Relaxed structures: R-3m MoB2(10-14) on Fm-3m Al(100)

4 cells of MoB2(10-14) on 12 of Al(100), with [20-2-1] along [010]; the film is strained by +2.2% and −0.9% in the plane and −0.2% along its normal. The learned potential PET-MAD placed the film on the substrate, for up to three pairs of terminations. DFT then relaxed up to 6 Å on each side of the interface, with the rest of the substrate held and the rest of the film rigid, and the same atoms of each slab alone.

The interface (72 Al, 80 B and 40 Mo atoms), relaxed in r2SCAN+rVV10:
192
Lattice="-5.6254 5.6254 0 -8.4381 -8.4381 0 0 0 35.84" pbc="T T F"
Al -9.847 -4.223 6.912
Al -7.034 -4.223 6.912
Al -4.221 -4.222 6.912
Al -12.659 -1.41 6.912
Al -9.847 -1.41 6.912
Al -7.034 -1.41 6.912
Al -4.221 -1.41 6.912
Al -1.409 -1.41 6.912
Al -7.034 1.403 6.912
Al -4.221 1.403 6.912
Al -1.409 1.403 6.912
Al -4.221 4.216 6.912
Al -8.441 -5.627 8.942
Al -5.628 -5.627 8.942
Al -11.253 -2.814 8.942
Al -8.441 -2.814 8.942
Al -5.628 -2.814 8.942
Al -2.815 -2.814 8.942
Al -8.441 -0.002 8.942
Al -5.628 -0.002 8.942
Al -2.815 -0.002 8.942
Al -0.003 -0.002 8.942
Al -5.628 2.811 8.942
Al -2.815 2.811 8.942
Al -7.032 -7.032 10.956
Al -9.845 -4.219 10.956
Al -7.032 -4.219 10.956
Al -4.219 -4.219 10.956
Al -9.845 -1.407 10.956
Al -7.032 -1.407 10.956
Al -4.219 -1.407 10.956
Al -1.407 -1.407 10.956
Al -7.032 1.406 10.956
Al -4.219 1.406 10.956
Al -1.407 1.406 10.956
Al -4.219 4.219 10.956
Al -8.441 -5.606 12.932
Al -5.615 -2.823 12.904
Al -11.24 -0.026 12.938
Al -2.832 0.003 12.932
Al -0.006 0.006 12.901
Al -8.411 2.802 12.938
Al -11.262 -2.822 12.974
Al -8.429 -2.801 12.976
Al -8.411 -0.026 13
Al -5.636 -0.009 12.976
Al -5.615 2.824 12.975
Al -2.84 2.84 12.989
Al -7.05 -7.05 14.891
Al -7.029 -4.213 14.901
Al -4.224 -1.407 14.901
Al -1.386 -1.387 14.892
Al -9.799 1.362 14.868
Al -1.448 1.449 14.87
Al -9.901 -4.149 15.044
Al -4.287 1.464 15.045
Al -12.7 -4.174 15.093
Al -9.789 -1.491 15.073
Al -6.981 -1.455 15.104
Al -6.945 1.352 15.072
Al -8.615 -8.257 16.847
Al -8.426 -5.383 16.827
Al -11.312 -0.228 16.797
Al -3.052 -0.012 16.827
Al -8.206 2.874 16.797
Al -5.427 -3.008 16.858
Al -11.22 -5.654 16.98
Al -8.465 0.029 16.959
Al -11.392 -2.962 17.373
Al -5.472 2.961 17.374
Al -8.132 -2.656 17.497
Al -5.779 -0.303 17.498
B -13.482 -3.389 18.849
B -10.397 -6.474 18.947
B -8.318 -4.376 18.938
B -6.188 -2.245 18.896
B -11.36 -1.264 18.857
B -4.058 -0.115 18.938
B -9.294 0.861 18.887
B -7.17 2.927 18.857
Mo -8.075 -6.68 19.016
Mo -5.993 -4.553 19.006
Mo -3.88 -2.441 19.006
Mo -1.753 -0.358 19.016
B -12.147 -2.613 19.636
B -10.043 -0.5 19.636
B -7.934 1.61 19.636
B -5.821 3.714 19.636
Mo -11.895 -4.977 19.724
Mo -7.708 -0.725 19.714
Mo -9.798 -2.85 19.79
Mo -5.583 1.365 19.79
B -9.543 -5.219 19.861
B -7.436 -3.103 19.866
B -5.33 -0.997 19.866
B -3.215 1.11 19.861
B -8.591 -6.176 21.152
B -6.478 -4.068 21.164
B -11.594 -3.176 21.212
Mo -13.962 -2.909 21.183
B -4.365 -1.956 21.164
B -9.486 -1.057 21.216
Mo -11.847 -0.795 21.187
B -2.257 0.157 21.152
B -7.376 1.053 21.216
Mo -9.741 1.308 21.179
B -5.257 3.161 21.212
Mo -7.638 3.414 21.187
B -12.392 -4.479 22.014
B -10.285 -2.369 22.021
B -8.171 -0.261 22.012
B -6.064 1.852 22.021
Mo -10.01 -4.747 22.099
Mo -7.895 -2.642 22.095
Mo -5.79 -0.538 22.094
Mo -3.686 1.577 22.099
B -9.757 -7.115 22.182
B -7.649 -5.006 22.181
B -5.541 -2.893 22.181
B -3.428 -0.785 22.181
B -8.804 -8.069 23.437
B -6.694 -5.963 23.437
B -4.583 -3.852 23.438
B -2.473 -1.742 23.437
Mo -12.076 -2.687 23.49
Mo -9.965 -0.578 23.491
Mo -7.855 1.532 23.491
Mo -5.746 3.643 23.49
B -11.798 -5.071 23.562
B -9.688 -2.962 23.564
B -7.579 -0.852 23.562
B -5.47 1.257 23.564
Mo -10.224 -6.649 24.421
Mo -8.115 -4.54 24.421
B -10.494 -4.265 24.369
Mo -6.005 -2.43 24.421
B -8.384 -2.155 24.369
Mo -3.895 -0.321 24.421
B -6.274 -0.046 24.369
B -4.165 2.064 24.369
B -7.865 -6.901 24.493
B -5.756 -4.792 24.493
B -3.647 -2.682 24.493
B -1.537 -0.572 24.493
B -12.506 -2.253 25.749
B -10.397 -0.143 25.749
B -8.287 1.966 25.749
B -6.178 4.076 25.749
Mo -12.263 -4.604 25.821
Mo -10.153 -2.494 25.821
Mo -8.044 -0.385 25.821
Mo -5.934 1.725 25.821
B -9.884 -4.876 25.909
B -7.774 -2.767 25.909
B -5.665 -0.657 25.909
B -3.555 1.452 25.909
Mo -8.318 -6.441 26.73
B -10.678 -6.191 26.715
Mo -6.209 -4.332 26.73
B -8.568 -4.082 26.715
Mo -4.099 -2.222 26.73
B -6.459 -1.972 26.715
Mo -1.99 -0.113 26.73
B -4.349 0.137 26.715
B -13.71 -3.16 26.79
B -11.6 -1.051 26.79
B -9.491 1.059 26.79
B -7.381 3.168 26.79
Mo -10.361 -4.394 28.082
Mo -8.251 -2.284 28.082
Mo -6.142 -0.175 28.082
Mo -4.032 1.935 28.082
B -12.681 -4.187 28.208
B -10.572 -2.077 28.208
B -8.462 0.032 28.208
B -6.353 2.142 28.208
B -10.191 -6.675 28.449
B -8.081 -4.566 28.449
B -5.972 -2.456 28.449
B -3.862 -0.347 28.449
B -11.95 -2.809 28.848
B -9.841 -0.699 28.848
B -7.731 1.41 28.848
B -5.622 3.52 28.848
Mo -8.596 -8.271 28.911
Mo -6.486 -6.161 28.911
Mo -4.377 -4.052 28.911
Mo -2.267 -1.942 28.911
B -8.764 -5.994 29.009
B -6.654 -3.884 29.009
B -4.545 -1.775 29.009
B -2.435 0.335 29.009

The strained slab of R-3m MoB2(10-14) alone (80 B and 40 Mo atoms), relaxed in r2SCAN+rVV10:
120
Lattice="-5.6254 5.6254 0 -8.4381 -8.4381 0 0 0 24" pbc="T T F"
B -13.545 -3.325 6.92
B -11.436 -1.216 6.92
B -9.326 0.894 6.92
B -7.217 3.003 6.92
Mo -8.102 -6.659 7.048
Mo -5.993 -4.549 7.048
Mo -3.884 -2.44 7.048
Mo -1.774 -0.33 7.048
B -10.368 -6.502 7.082
B -8.259 -4.393 7.082
B -6.149 -2.283 7.082
B -4.04 -0.174 7.082
B -12.11 -2.651 7.451
B -10.001 -0.541 7.451
B -7.891 1.568 7.451
B -5.782 3.678 7.451
B -9.612 -5.149 7.769
B -7.502 -3.039 7.769
B -5.393 -0.93 7.769
B -3.283 1.18 7.769
Mo -11.954 -4.916 7.887
Mo -9.844 -2.807 7.887
Mo -7.735 -0.697 7.887
Mo -5.625 1.412 7.887
B -8.592 -6.169 9.156
B -6.483 -4.059 9.156
B -11.635 -3.125 9.242
Mo -13.974 -2.896 9.236
B -4.373 -1.95 9.156
B -9.526 -1.016 9.242
Mo -11.865 -0.787 9.236
B -2.264 0.16 9.156
B -7.416 1.094 9.242
Mo -9.755 1.323 9.236
B -5.307 3.203 9.242
Mo -7.646 3.432 9.236
B -12.4 -4.471 10.039
B -10.29 -2.361 10.039
B -8.181 -0.252 10.039
B -6.071 1.858 10.039
B -9.773 -7.098 10.208
B -7.664 -4.988 10.208
Mo -10.021 -4.74 10.157
B -5.554 -2.879 10.208
Mo -7.911 -2.63 10.157
B -3.445 -0.769 10.208
Mo -5.802 -0.521 10.157
Mo -3.692 1.589 10.157
B -8.808 -8.065 11.461
B -6.699 -5.956 11.461
B -4.589 -3.846 11.461
Mo -12.074 -2.687 11.533
B -2.479 -1.737 11.461
Mo -9.964 -0.578 11.533
Mo -7.855 1.532 11.533
Mo -5.745 3.641 11.533
B -11.816 -5.053 11.601
B -9.706 -2.944 11.601
B -7.597 -0.834 11.601
B -5.487 1.276 11.601
B -10.493 -4.264 12.401
B -8.384 -2.155 12.401
B -6.274 -0.045 12.401
B -4.165 2.064 12.401
B -7.865 -6.901 12.525
Mo -10.224 -6.649 12.453
B -5.756 -4.791 12.525
Mo -8.114 -4.539 12.453
B -3.646 -2.682 12.525
Mo -6.005 -2.43 12.453
B -1.537 -0.572 12.525
Mo -3.895 -0.32 12.453
B -12.506 -2.253 13.781
B -10.397 -0.143 13.781
B -8.287 1.966 13.781
B -6.178 4.076 13.781
B -9.884 -4.876 13.941
Mo -12.263 -4.604 13.853
B -7.774 -2.766 13.941
Mo -10.153 -2.494 13.853
B -5.665 -0.657 13.941
Mo -8.044 -0.385 13.853
B -3.555 1.453 13.941
Mo -5.934 1.725 13.853
B -10.678 -6.191 14.747
B -8.568 -4.081 14.747
B -6.459 -1.972 14.747
B -4.349 0.138 14.747
Mo -8.318 -6.441 14.762
Mo -6.209 -4.332 14.762
B -13.71 -3.16 14.822
Mo -4.099 -2.222 14.762
B -11.6 -1.05 14.822
Mo -1.99 -0.113 14.762
B -9.491 1.059 14.822
B -7.381 3.169 14.822
Mo -10.361 -4.394 16.114
Mo -8.251 -2.284 16.114
Mo -6.142 -0.175 16.114
Mo -4.032 1.935 16.114
B -12.681 -4.187 16.24
B -10.572 -2.077 16.24
B -8.462 0.032 16.24
B -6.353 2.142 16.24
B -10.191 -6.675 16.481
B -8.081 -4.565 16.481
B -5.972 -2.456 16.481
B -3.862 -0.346 16.481
Mo -8.595 -8.271 16.943
Mo -6.486 -6.161 16.943
Mo -4.376 -4.052 16.943
B -11.95 -2.808 16.88
Mo -2.267 -1.942 16.943
B -9.841 -0.699 16.88
B -7.731 1.411 16.88
B -5.621 3.52 16.88
B -8.764 -5.994 17.041
B -6.654 -3.884 17.041
B -4.545 -1.775 17.041
B -2.435 0.335 17.041
